Relaxed structures: Fd-3m YNi2(111) on P63/mmc BN(0001)

1 cell of YNi2(111) on 4 of BN(0001), with [01-1] along [11-20]; the film is strained by −0.3% and −0.3% in the plane and +0.4% along its normal. The learned potential PET-MAD placed the film on the substrate, for up to three pairs of terminations. DFT then relaxed up to 6 Å on each side of the interface, with the rest of the substrate held and the rest of the film rigid, and the same atoms of each slab alone.

The interface (24 B, 24 N, 12 Ni and 6 Y atoms), relaxed in r2SCAN+rVV10:
66
Lattice="5.0046 0 0 -2.5023 4.3341 0 0 0 43.2" pbc="T T F"
N 1.268 0.723 6.544
N 3.77 0.723 6.544
B 0.017 1.445 6.545
B 2.519 1.445 6.545
N 0.016 2.89 6.544
N 2.519 2.89 6.544
B -1.234 3.612 6.545
B 1.268 3.612 6.545
B 1.242 0.713 9.868
B 3.744 0.713 9.868
N -0.01 1.436 9.867
N 2.493 1.436 9.867
B -0.01 2.88 9.868
B 2.493 2.88 9.868
N -1.261 3.603 9.867
N 1.241 3.603 9.867
N 1.251 0.722 13.236
N 3.753 0.722 13.236
B 0 1.445 13.236
B 2.502 1.445 13.236
N 0 2.889 13.236
N 2.502 2.889 13.236
B -1.251 3.612 13.236
B 1.251 3.612 13.236
B 1.251 0.722 16.472
B 3.753 0.722 16.472
N 0 1.445 16.472
N 2.502 1.445 16.472
B 0 2.889 16.472
B 2.502 2.889 16.472
N -1.251 3.612 16.472
N 1.251 3.612 16.472
N 1.273 0.715 19.787
N 3.775 0.715 19.787
B 0.022 1.438 19.788
B 2.524 1.438 19.787
N 0.022 2.883 19.789
N 2.524 2.882 19.787
B -1.23 3.605 19.788
B 1.273 3.605 19.788
N 2.539 1.38 22.976
N -1.215 3.547 23.049
B 1.296 0.663 23.078
B 3.782 0.663 23.061
N 0.035 1.381 23.051
B 0.035 2.826 23.074
B 2.539 2.815 23.078
N 1.286 3.548 23.051
Ni 2.519 1.39 25.026
Y 2.521 4.278 25.424
Ni 1.284 2.103 27.005
Ni 3.784 2.105 27.003
Ni 0.03 4.271 27.003
Y -2.464 4.267 28.548
Ni 0.037 2.822 29.021
Y 2.539 1.379 29.549
Ni 0.032 1.379 31.085
Ni -1.219 3.55 31.082
Ni 1.28 3.549 31.085
Y 2.535 1.381 32.608
Ni 2.535 4.271 33.123
Y 0.033 2.827 33.627
Ni 1.283 0.657 35.152
Ni 3.788 0.659 35.152
Ni 2.534 2.822 35.153
Y 0.032 2.834 36.673

The strained slab of Fd-3m YNi2(111) alone (12 Ni and 6 Y atoms), relaxed in r2SCAN+rVV10:
18
Lattice="5.0046 0 0 -2.5023 4.3341 0 0 0 25.6" pbc="T T F"
Ni 2.539 1.379 7.066
Y 2.534 4.27 7.14
Ni -1.202 2.106 8.894
Ni 1.275 2.107 8.897
Ni 0.038 4.254 8.894
Y 2.538 4.268 10.343
Ni 0.032 2.825 10.916
Y 2.536 1.38 11.407
Ni -1.215 3.548 12.948
Ni 0.036 1.378 12.951
Ni 1.284 3.547 12.95
Y 2.539 1.379 14.474
Ni 2.538 4.269 14.989
Y 0.036 2.825 15.493
Ni 1.286 0.655 17.018
Ni 3.792 0.657 17.018
Ni 2.538 2.821 17.019
Y 0.036 2.832 18.539

The interface (24 B, 24 N, 12 Ni and 6 Y atoms), relaxed in r2SCAN+rVV10:
66
Lattice="5.0046 0 0 -2.5023 4.3341 0 0 0 44.8" pbc="T T F"
N 1.268 0.723 7.175
N 3.77 0.723 7.175
B 0.017 1.445 7.176
B 2.519 1.445 7.176
N 0.016 2.89 7.175
N 2.519 2.89 7.175
B -1.234 3.612 7.176
B 1.268 3.612 7.176
B 1.242 0.713 10.499
B 3.744 0.713 10.499
N -0.01 1.436 10.498
N 2.493 1.436 10.498
B -0.01 2.88 10.499
B 2.493 2.88 10.499
N -1.261 3.603 10.498
N 1.241 3.603 10.498
N 1.251 0.722 13.867
N 3.753 0.722 13.867
B 0 1.445 13.867
B 2.502 1.445 13.867
N 0 2.889 13.867
N 2.502 2.889 13.867
B -1.251 3.612 13.867
B 1.251 3.612 13.867
B 1.251 0.722 17.103
B 3.753 0.722 17.103
N 0 1.445 17.103
N 2.502 1.445 17.103
B 0 2.889 17.103
B 2.502 2.889 17.103
N -1.251 3.612 17.103
N 1.251 3.612 17.103
N 1.231 0.736 20.391
N 3.733 0.737 20.389
B -0.02 1.459 20.387
B 2.482 1.459 20.387
N -0.021 2.903 20.388
N 2.482 2.903 20.389
B -1.272 3.626 20.387
B 1.231 3.626 20.39
N 1.204 3.62 23.538
B 3.706 0.72 23.617
B -0.038 2.903 23.618
B 2.446 2.903 23.614
B 1.204 0.73 23.727
N -0.051 1.455 23.684
N 2.458 1.456 23.684
N -1.299 3.616 23.684
Y 3.689 2.176 26.231
Ni 4.936 0 27.714
Ni 1.191 2.18 27.714
Ni -0.05 4.333 27.711
Y 3.689 2.174 29.268
Ni 1.186 0.729 29.717
Y 1.183 3.621 30.27
Ni -0.067 1.454 31.789
Ni 2.431 1.453 31.792
Ni -1.319 3.618 31.793
Y 1.185 3.619 33.34
Ni 3.686 2.175 33.81
Y 1.185 0.73 34.395
Ni 3.686 0.749 35.845
Ni -0.084 2.886 35.846
Ni 2.453 2.888 35.847
Y 1.188 0.733 37.598
Ni 1.182 3.625 37.678

The strained slab of Fd-3m YNi2(111) alone (12 Ni and 6 Y atoms), relaxed in r2SCAN+rVV10:
18
Lattice="5.0046 0 0 -2.5023 4.3341 0 0 0 25.6" pbc="T T F"
Y 3.679 2.183 7.065
Ni 2.435 0.008 8.585
Ni 4.923 0.009 8.579
Ni 1.176 2.187 8.579
Y 3.677 2.181 10.102
Ni 1.172 0.737 10.588
Y 1.173 3.627 11.126
Ni -0.076 1.462 12.647
Ni 2.422 1.46 12.65
Ni -1.328 3.625 12.651
Y 1.176 3.626 14.198
Ni 3.677 2.182 14.668
Y 1.176 0.737 15.253
Ni 3.677 0.756 16.703
Ni -0.094 2.893 16.704
Ni 2.443 2.895 16.705
Y 1.179 0.74 18.456
Ni 1.173 3.632 18.536

The interface (24 B, 24 N, 12 Ni and 6 Y atoms), relaxed in r2SCAN+rVV10:
66
Lattice="5.0046 0 0 -2.5023 4.3341 0 0 0 44.8" pbc="T T F"
N 1.268 0.723 7.172
N 3.77 0.723 7.172
B 0.017 1.445 7.173
B 2.519 1.445 7.173
N 0.016 2.89 7.172
N 2.519 2.89 7.172
B -1.234 3.612 7.173
B 1.268 3.612 7.173
B 1.242 0.713 10.496
B 3.744 0.713 10.496
N -0.01 1.436 10.495
N 2.493 1.436 10.495
B -0.01 2.88 10.496
B 2.493 2.88 10.496
N -1.261 3.603 10.495
N 1.241 3.603 10.495
N 1.251 0.722 13.864
N 3.753 0.722 13.864
B 0 1.445 13.864
B 2.502 1.445 13.864
N 0 2.889 13.864
N 2.502 2.889 13.864
B -1.251 3.612 13.864
B 1.251 3.612 13.864
B 1.251 0.722 17.1
B 3.753 0.722 17.1
N 0 1.445 17.1
N 2.502 1.445 17.1
B 0 2.889 17.1
B 2.502 2.889 17.1
N -1.251 3.612 17.1
N 1.251 3.612 17.1
N 1.226 0.728 20.379
N 3.729 0.728 20.375
B -0.025 1.451 20.378
B 2.478 1.451 20.379
N -0.025 2.896 20.379
N 2.478 2.896 20.38
B -1.276 3.618 20.375
B 1.226 3.618 20.378
N -0.051 1.447 23.623
N 2.452 1.447 23.612
N 1.2 3.613 23.622
B 1.201 0.733 23.659
B 3.702 0.724 23.651
B -0.044 2.887 23.668
B 2.444 2.886 23.657
N -1.303 3.614 23.763
Y -1.419 3.662 26.843
Ni 3.585 0.772 27.642
Y 1.085 2.216 28.171
Ni 2.303 0.041 29.612
Ni 4.85 0.042 29.612
Ni 3.577 2.248 29.612
Y 1.072 2.223 31.208
Ni -1.429 3.667 31.697
Y 3.576 0.778 32.179
Ni 1.075 0.763 33.735
Ni 2.336 2.949 33.736
Ni -0.186 2.951 33.735
Y 3.578 0.775 35.273
Ni 1.075 2.221 35.722
Y -1.426 3.664 36.598
Ni -0.183 1.492 37.669
Ni 2.331 1.493 37.671
Ni 1.074 3.672 37.67

The strained slab of Fd-3m YNi2(111) alone (12 Ni and 6 Y atoms), relaxed in r2SCAN+rVV10:
18
Lattice="5.0046 0 0 -2.5023 4.3341 0 0 0 24" pbc="T T F"
Y -1.427 3.663 6.539
Ni 3.58 0.772 7.349
Y 1.079 2.217 7.872
Ni 2.3 0.04 9.314
Ni 4.849 0.04 9.312
Ni 3.575 2.249 9.314
Y 1.071 2.222 10.91
Ni -1.431 3.666 11.4
Y 3.574 0.777 11.88
Ni 1.073 0.763 13.436
Ni 2.334 2.948 13.437
Ni -0.188 2.95 13.436
Y 3.576 0.774 14.974
Ni 1.074 2.22 15.423
Y -1.428 3.663 16.298
Ni -0.185 1.491 17.369
Ni 2.329 1.492 17.372
Ni 1.072 3.672 17.37
